Relaxed structures from a DFT study of the aqueous equilibrium [Pd(H2O)4]²⁺ + CH2N5⁻ ⇌ [Pd(CH3N5)(OH)(H2O)2]⁺ + H2O; ligand, in any protonation state: 5-aminotetrazolate

They can include metastable forms and fragments. Learned potentials proposed many of the starting structures.

A dissolved species (1 C, 8 H, 5 N, 3 O and 1 Pd atoms, charge +1, singlet), relaxed in B3LYP-D4 in a continuum of water:
18
pbc="F F F"
Pd 1.128 -0.376 0.246
N -1.555 0.251 -1.897
C -1.703 0.456 -0.599
N -0.766 0.266 0.353
N -1.313 0.596 1.545
N -2.517 0.975 1.391
N -2.791 0.899 0.069
H -0.633 -0.123 -2.185
H -2.327 0.395 -2.541
O 1.305 -0.028 2.311
O 0.979 -0.719 -1.694
O 3.09 -1.077 0.208
H 1.718 -0.247 -2.112
H 3.331 -1.432 -0.666
H 0.424 0.21 2.666
H -3.708 1.156 -0.298
H 1.592 -0.816 2.805
H 3.747 -0.383 0.399

A dissolved species (1 C, 8 H, 5 N, 3 O and 1 Pd atoms, charge +1, singlet), relaxed in B3LYP-D4 in a continuum of water:
18
pbc="F F F"
Pd 1.106 -0.441 0.263
N -1.515 0.238 -1.937
C -1.658 0.525 -0.653
N -0.742 0.325 0.318
N -1.28 0.741 1.486
N -2.459 1.182 1.301
N -2.724 1.061 -0.019
H -2.25 0.45 -2.605
H -0.588 -0.137 -2.207
O 1.157 -0.328 2.361
O 1.05 -0.662 -1.701
O 3.06 -1.17 0.237
H 1.693 -0.027 -2.06
H 3.212 -1.876 0.891
H 1.924 0.168 2.698
H -3.62 1.357 -0.41
H 0.363 0.158 2.665
H 3.272 -1.563 -0.629

A dissolved species (1 C, 8 H, 5 N, 3 O and 1 Pd atoms, charge +1, singlet), relaxed in B3LYP-D4 in a continuum of water:
18
pbc="F F F"
Pd -0.561 0.388 1.013
N 0.559 0.82 -2.257
C 0.755 -0.343 -1.657
N 0.399 -0.661 -0.395
N 0.762 -1.944 -0.172
N 1.318 -2.434 -1.207
N 1.33 -1.463 -2.147
H 0.143 1.56 -1.664
H 0.893 0.983 -3.202
O -1.512 1.463 2.524
O -0.516 2.046 -0.064
O -0.737 -1.381 2.135
H 1.733 -1.625 -3.071
H -2.306 1.018 2.87
H -1.817 2.327 2.191
H 0.157 2.615 0.346
H -0.406 -1.293 3.046
H -0.192 -2.076 1.713

A dissolved species with 12 outer waters (1 C, 32 H, 5 N, 15 O and 1 Pd atoms, charge +1, singlet), relaxed in B3LYP-D4 in a continuum of water:
54
pbc="F F F"
Pd 0.661 0.206 -0.183
N -2.224 1.053 -2.009
C -2.332 0.66 -0.75
N -1.328 0.29 0.079
N -1.877 -0.036 1.268
N -3.142 0.11 1.218
N -3.461 0.541 -0.019
H -1.266 1.07 -2.389
H -3.054 1.402 -2.505
O 0.857 -0.333 1.821
O 0.464 0.58 -2.13
O 2.711 0.094 -0.45
H 1.239 1.105 -2.408
H 2.903 -0.873 -0.654
H -0.037 -0.497 2.178
H -4.464 0.7 -0.304
H 1.37 -1.224 1.845
H 3.257 0.347 0.352
O 2.192 1.669 3.222
H 1.61 1.012 2.779
H 1.832 2.535 2.975
O 0.924 -1.956 -2.93
H 1.254 -1.955 -3.84
H 0.749 -0.997 -2.71
O 4.588 -1.702 2.781
H 5.366 -2.139 2.403
H 4.578 -0.8 2.382
O -6.042 1.018 -0.738
H -6.567 0.224 -0.925
H -6.432 1.417 0.088
O 5.129 -3.601 -1.977
H 5.464 -4.3 -1.393
H 5.859 -2.964 -2.036
O 4.188 0.779 1.65
H 4.9 1.41 1.464
H 3.557 1.237 2.268
O 2.201 -2.522 1.718
H 2.38 -2.606 0.754
H 3.081 -2.308 2.117
O 2.815 -2.46 -1.011
H 2.163 -2.4 -1.756
H 3.636 -2.872 -1.37
O -6.925 1.981 1.616
H -6.324 1.489 2.231
H -6.716 2.918 1.75
O -5.254 0.431 3.149
H -4.897 0.843 3.95
H -4.472 0.269 2.575
O -4.774 2.005 -3.031
H -5.308 1.773 -2.24
H -4.834 2.969 -3.101
O 3.095 1.826 -2.595
H 3.546 1.386 -3.331
H 3.16 1.195 -1.846
